Relaxed surfaces of Nb2VC2 (C2/m)

Miller indices refer to the conventional cell with roughly a = 9.8 Å, b = 4.5 Å, c = 6.1 Å, beta = 113.2°. A slab's termination, or an adsorbate's site, needn't be the most stable one. Unless it was free, the lattice is the bulk crystal's, which may come from another functional.

A (010) slab (16 C, 16 Nb and 8 V atoms), relaxed in RPBE:
40
Lattice="6.0891 0 0 -2.2349 9.0481 0 0 0 21.5744" pbc="T T F"
C 0.158 1.523 7.272
C 3.483 4.473 7.314
C 0.372 4.575 7.314
C 3.697 7.525 7.272
Nb 4.611 0.168 7.508
Nb 1.819 3.004 7.523
V 5.032 3.177 7.518
V -1.178 5.871 7.518
Nb 2.035 6.044 7.523
Nb -0.757 8.88 7.508
V 3.037 1.358 9.646
V 0.817 7.69 9.646
C 4.532 0.029 9.655
Nb 0.095 1.564 9.684
C 1.815 2.996 9.661
Nb 3.472 4.39 9.676
Nb 0.382 4.658 9.676
C 2.039 6.052 9.661
Nb 3.759 7.484 9.684
C -0.678 9.019 9.655
Nb 4.544 0.134 11.898
C 0.112 1.528 11.913
Nb 1.832 2.96 11.89
V 4.979 3.166 11.929
C 3.484 4.495 11.92
C 0.37 4.553 11.92
V -1.125 5.882 11.929
Nb 2.022 6.088 11.89
C 3.742 7.52 11.913
Nb -0.69 8.914 11.898
V 2.984 1.347 14.056
Nb 0.108 1.52 14.051
Nb 3.405 4.356 14.067
Nb 0.449 4.692 14.067
Nb 3.746 7.528 14.051
V 0.87 7.701 14.056
C 4.534 0.051 14.261
C 1.769 3.001 14.303
C 2.085 6.047 14.303
C -0.679 8.997 14.261

A (010) slab with N added as an adsorbate (16 C, 1 N, 16 Nb and 8 V atoms), relaxed in RPBE with the first 20 atoms held:
41
Lattice="6.0891 0 0 -2.2349 9.0481 0 0 0 21.5744" pbc="T T F"
C 0.158 1.523 6.022
C 3.697 7.525 6.022
C 3.483 4.473 6.064
C 0.372 4.575 6.064
Nb 4.611 0.168 6.258
Nb 1.819 3.004 6.273
V 5.032 3.177 6.268
V -1.178 5.871 6.268
Nb 2.035 6.044 6.273
Nb -0.757 8.88 6.258
C 4.532 0.029 8.405
V 3.037 1.358 8.396
Nb 0.095 1.564 8.434
C 1.815 2.996 8.411
Nb 3.472 4.39 8.426
Nb 0.382 4.658 8.426
C 2.039 6.052 8.411
Nb 3.759 7.484 8.434
V 0.817 7.69 8.396
C -0.678 9.019 8.405
Nb 4.508 0.136 10.645
Nb 1.87 2.931 10.645
V 5.008 3.158 10.65
C 0.396 4.544 10.641
Nb 2.018 6.072 10.603
Nb -0.71 8.921 10.633
C 0.103 1.518 10.669
C 3.499 4.5 10.67
C 3.718 7.527 10.652
V -1.092 5.915 10.823
V 2.942 1.291 12.846
Nb 0.073 1.531 12.808
Nb 3.456 4.415 12.801
Nb 0.514 4.631 12.774
Nb 3.685 7.518 12.766
V 0.706 7.603 12.79
C 4.453 0.057 13.007
N -1.005 5.966 12.97
C 2.064 6.032 12.978
C -0.739 9.021 13.002
C 1.832 2.939 13.075

A (20-1) slab (12 C, 12 Nb and 6 V atoms), relaxed in r2SCAN:
30
Lattice="4.5137 0 0 2.2568 6.0693 0 0 0 26.1124" pbc="T T F"
C 2.257 1.107 7.367
C 2.257 4.981 7.351
Nb 4.514 1.061 7.506
Nb 4.514 5.075 7.569
V 2.257 3.044 7.78
V 2.257 1.032 9.469
C 2.257 3.008 9.739
C 4.514 5.087 9.692
Nb 2.257 5.167 9.709
Nb 4.514 2.912 9.786
Nb 4.514 5.186 11.82
Nb 2.257 2.989 11.933
C 4.514 3.023 11.93
C 2.257 5.136 11.943
V 4.514 1.039 12.199
V 2.257 5.081 13.914
C 4.514 0.984 14.17
C 2.257 3.097 14.182
Nb 4.514 3.132 14.18
Nb 2.257 0.935 14.292
Nb 2.257 3.208 16.326
C 2.257 1.033 16.42
Nb 4.514 0.953 16.404
C 4.514 3.113 16.373
V 4.514 5.088 16.644
V 4.514 3.077 18.333
Nb 2.257 1.046 18.543
Nb 2.257 5.059 18.607
C 4.514 5.014 18.745
C 4.514 1.139 18.761

A (20-1) slab with Nb2V beyond the crystal's formula (22 C, 24 Nb and 12 V atoms), relaxed in r2SCAN:
58
Lattice="6.4753 0 0 -3.1463 8.4613 0 0 0 26.1124" pbc="T T F"
C 0.248 2.495 7.35
C 3.899 3.854 7.328
C -1.309 6.728 7.332
Nb -0.549 4.597 7.485
Nb 1.105 0.415 7.558
Nb 4.718 1.859 7.573
Nb 3.231 5.906 7.576
V 2.056 3.175 7.779
V 0.449 7.402 7.751
V -1.367 6.709 9.442
V 0.176 2.477 9.46
C 4.779 1.775 9.691
C 2.029 3.165 9.743
Nb 4.049 3.914 9.728
C 3.216 6.012 9.692
C 0.493 7.405 9.724
Nb 2.518 8.157 9.746
Nb 2.747 1.011 9.777
Nb 1.17 5.262 9.777
Nb 4.856 1.812 11.821
Nb 3.286 6.031 11.823
C 2.833 1.054 11.932
Nb 2.009 3.157 11.93
C 4.025 3.905 11.938
C 1.258 5.284 11.93
Nb 0.447 7.388 11.924
C 2.463 8.138 11.933
V 0.983 0.362 12.201
V -0.601 4.593 12.202
V 3.968 3.886 13.911
V 2.405 8.116 13.91
C 0.925 0.343 14.174
Nb 2.942 1.091 14.182
C 2.117 3.195 14.18
C -0.659 4.572 14.18
Nb 1.357 5.322 14.189
C 0.546 7.426 14.182
Nb 0.094 2.437 14.291
Nb -1.482 6.678 14.289
Nb 2.204 3.237 16.335
Nb 0.633 7.448 16.335
Nb 0.901 0.334 16.385
C 2.921 1.084 16.37
C 0.171 2.474 16.422
Nb -0.714 4.553 16.366
C 1.311 5.305 16.389
C -1.412 6.698 16.42
V 4.775 1.771 16.652
V 3.171 6.001 16.671
V 2.894 1.074 18.333
V 1.355 5.308 18.361
Nb 0.232 2.389 18.539
Nb -1.427 6.804 18.537
Nb 3.845 3.833 18.554
Nb 2.353 8.113 18.628
C 1.051 0.394 18.784
C 4.702 1.754 18.763
C 3.113 5.982 18.781

A (20-1) slab with Nb4V2 beyond the crystal's formula (20 C, 24 Nb and 12 V atoms), relaxed in r2SCAN:
56
Lattice="4.5137 0 0 0 12.1386 0 0 0 26.1124" pbc="T T F"
C 2.257 4.965 7.338
C 0 7.23 7.359
Nb 0 1.06 7.537
Nb 2.257 7.134 7.525
Nb 0 5.102 7.559
Nb 2.257 11.188 7.592
V 2.257 3.029 7.747
V 0 9.143 7.777
V 2.257 0.992 9.21
V 0 7.141 9.467
C 2.257 2.962 9.712
C 0 5.088 9.667
Nb 2.257 5.152 9.672
C 0 9.123 9.739
C 2.257 11.203 9.728
Nb 0 2.902 9.774
Nb 2.257 9.034 9.768
Nb 0 11.271 9.789
Nb 0 5.184 11.8
C 0 3 11.915
Nb 2.257 2.985 11.922
C 2.257 5.13 11.903
Nb 0 9.065 11.93
C 2.257 9.105 11.932
Nb 2.257 11.247 11.86
C 0 11.218 11.963
V 2.257 7.116 12.157
V 0 1.036 12.256
V 2.257 5.085 13.856
V 0 11.143 13.955
C 2.257 7.041 14.149
C 0 0.99 14.209
Nb 0 3.135 14.191
C 2.257 3.12 14.197
C 0 9.154 14.18
Nb 2.257 9.194 14.183
Nb 2.257 0.937 14.312
Nb 0 7.012 14.253
Nb 2.257 3.219 16.338
Nb 2.257 6.988 16.324
Nb 0 9.225 16.344
Nb 0 0.969 16.441
C 2.257 1.032 16.445
C 0 3.158 16.4
C 0 7.056 16.385
C 2.257 9.136 16.373
V 2.257 11.118 16.645
V 0 5.129 16.903
V 2.257 9.116 18.336
V 0 3.091 18.365
Nb 0 7.071 18.521
Nb 2.257 1.019 18.554
Nb 2.257 5.06 18.575
Nb 0 11.125 18.587
C 0 1.156 18.774
C 2.257 11.029 18.754
